Relaxed structures: F-43m AlAs(110) on Fd-3m ZnAl2S4(110)

3 cells of AlAs(110) on 1 of ZnAl2S4(110), with [1-1-2] along [1-10]; the film is strained by +1.7% and +1.7% in the plane and −0.9% along its normal. The learned potential PET-MAD placed the film on the substrate, for up to three pairs of terminations. DFT then relaxed up to 6 Å on each side of the interface, with the rest of the substrate held and the rest of the film rigid, and the same atoms of each slab alone.

The interface (51 Al, 27 As, 48 S and 12 Zn atoms), relaxed in r2SCAN+rVV10:
138
Lattice="7.0583 0 0 0 9.9819 0 0 0 53.76" pbc="T T F"
S 7.057 0.901 7.187
S 7.054 6.536 7.669
Al 7.054 8.889 7.975
Zn 7.057 2.343 8.998
S 1.841 3.848 9.174
S 5.213 3.845 9.174
Al 1.514 6.059 9.473
Al 5.539 6.056 9.472
S 1.697 8.528 9.456
S 5.356 8.527 9.454
Zn 3.528 9.706 9.834
Al 3.527 3.751 10.797
S 3.527 6.124 10.809
S 0 1.146 11.181
S 3.529 1.405 11.219
S 7.056 6.344 11.183
Al 0 8.763 11.219
S 1.934 3.66 12.811
S 5.12 3.66 12.811
Zn 3.529 7.4 12.798
Al 1.746 1.295 12.852
Al 5.314 1.297 12.851
S 1.674 8.834 12.891
S 5.381 8.836 12.891
Zn 7.057 4.832 12.982
S 0 1.156 14.483
S 3.529 1.339 14.483
Al 3.529 3.743 14.613
Al 0 8.734 14.613
S 3.529 6.147 14.743
S 0 6.33 14.743
Zn 3.529 0 16.378
Zn 0 2.495 16.378
S 1.894 3.835 16.378
S 5.164 3.835 16.378
Al 1.765 6.239 16.378
Al 5.294 6.239 16.378
S 1.635 8.642 16.378
S 5.423 8.642 16.378
S 3.529 6.147 18.013
S 0 6.33 18.013
Al 3.529 3.743 18.142
Al 0 8.734 18.142
S 0 1.156 18.272
S 3.529 1.339 18.272
Al 1.765 1.248 19.907
Al 5.294 1.248 19.907
S 1.894 3.651 19.907
S 5.164 3.651 19.907
Zn 0 4.991 19.907
Zn 3.529 7.486 19.907
S 1.635 8.826 19.907
S 5.423 8.826 19.907
S 0 1.156 21.542
S 3.529 1.339 21.542
Al 3.529 3.743 21.672
Al 0 8.734 21.672
S 3.529 6.147 21.801
S 0 6.33 21.801
Zn 3.537 9.898 23.341
Al 1.77 6.213 23.42
S 1.626 8.649 23.417
Zn 0.014 2.492 23.481
S 1.939 3.793 23.479
S 5.196 3.854 23.461
Al 5.308 6.244 23.451
S 5.459 8.635 23.454
S 3.499 6.177 25.044
S 0.073 6.279 25.067
S 3.639 1.386 25.17
Al 3.654 3.841 25.29
Al 0.054 8.643 25.266
S 7.048 1.196 25.486
Al 5.181 0.63 26.688
Al 2.052 1.134 26.831
Zn 3.41 7.564 26.917
S 1.623 8.939 26.932
S 1.876 3.478 27.017
S 5.519 8.463 27.025
S 5.161 4.161 27.204
Zn 0.226 5.236 27.159
S 3.861 1.135 28.381
Al 3.347 4.33 28.582
S 2.062 6.261 28.573
As 1.117 0.03 30.276
As 5.873 6.697 30.274
Al 1.151 7.521 30.48
Al 3.38 0.862 30.624
As 3.674 3.361 30.76
Al 5.815 4.465 31.084
Al 0.132 0.733 32.379
As 2.446 6.736 32.448
Al 4.828 7.471 32.378
As 4.82 9.958 32.414
As 0.192 3.251 32.553
Al 2.421 4.301 32.609
Al 3.634 0.815 34.432
As 5.987 6.668 34.433
As 1.279 0.013 34.453
As 3.658 3.316 34.489
Al 5.985 4.18 34.493
Al 1.274 7.523 34.462
As 4.826 0.001 36.444
Al 0.104 0.843 36.444
As 0.12 3.328 36.444
Al 2.456 4.17 36.444
As 2.473 6.655 36.444
Al 4.809 7.497 36.444
As 1.297 0.001 38.43
Al 3.633 0.843 38.43
As 3.65 3.328 38.43
Al 5.986 4.17 38.43
As 6.002 6.655 38.43
Al 1.28 7.497 38.43
As 4.826 0.001 40.415
Al 0.104 0.843 40.416
As 0.12 3.328 40.415
Al 2.456 4.17 40.416
As 2.473 6.655 40.415
Al 4.809 7.497 40.416
As 1.276 0.017 42.416
Al 3.623 0.852 42.383
As 3.629 3.344 42.416
Al 5.976 4.179 42.383
As 5.982 6.671 42.416
Al 1.271 7.507 42.383
As 0.133 3.318 44.372
As 2.486 6.646 44.372
As 4.839 9.973 44.372
Al 0.116 0.836 44.47
Al 2.469 4.163 44.47
Al 4.822 7.49 44.47
Al 3.287 1.087 45.885
Al 5.64 4.414 45.885
Al 0.935 7.742 45.885
As 1.177 0.084 46.556
As 3.53 3.411 46.556
As 5.882 6.738 46.556

The strained slab of F-43m AlAs(110) alone (27 Al and 27 As atoms), relaxed in r2SCAN+rVV10:
54
Lattice="7.0583 0 0 0 9.9819 0 0 0 30.24" pbc="T T F"
As 1.242 0.078 6.998
As 3.594 3.406 6.998
As 5.947 6.732 6.997
Al 3.353 1.08 7.668
Al 5.705 4.408 7.667
Al 1.001 7.735 7.667
Al 0.182 0.827 9.082
Al 2.536 4.154 9.082
Al 4.889 7.482 9.082
As 0.2 3.311 9.176
As 2.554 6.638 9.177
As 4.904 9.967 9.177
As 1.348 0.005 11.133
As 3.701 3.332 11.133
As 6.054 6.66 11.134
Al 3.693 0.841 11.165
Al 6.047 4.168 11.165
Al 1.342 7.495 11.165
Al 0.173 0.833 13.131
As 0.19 3.318 13.131
Al 2.526 4.161 13.131
As 2.543 6.646 13.131
Al 4.879 7.488 13.131
As 4.896 9.973 13.131
Al 3.702 0.833 15.117
As 3.719 3.318 15.117
Al 6.055 4.161 15.117
As 6.072 6.646 15.117
Al 1.35 7.488 15.117
As 1.366 9.973 15.117
Al 0.173 0.833 17.103
As 0.19 3.318 17.103
Al 2.526 4.161 17.103
As 2.543 6.646 17.103
Al 4.879 7.488 17.103
As 4.896 9.973 17.103
As 1.346 0.007 19.104
Al 3.693 0.843 19.071
As 3.699 3.335 19.104
Al 6.046 4.17 19.071
As 6.051 6.662 19.104
Al 1.34 7.497 19.071
As 0.203 3.309 21.059
As 2.556 6.636 21.059
As 4.909 9.964 21.059
Al 0.185 0.827 21.158
Al 2.538 4.154 21.158
Al 4.891 7.481 21.158
Al 3.357 1.077 22.572
Al 5.71 4.405 22.572
Al 1.004 7.732 22.572
As 1.246 0.074 23.243
As 3.599 3.401 23.243
As 5.952 6.729 23.243
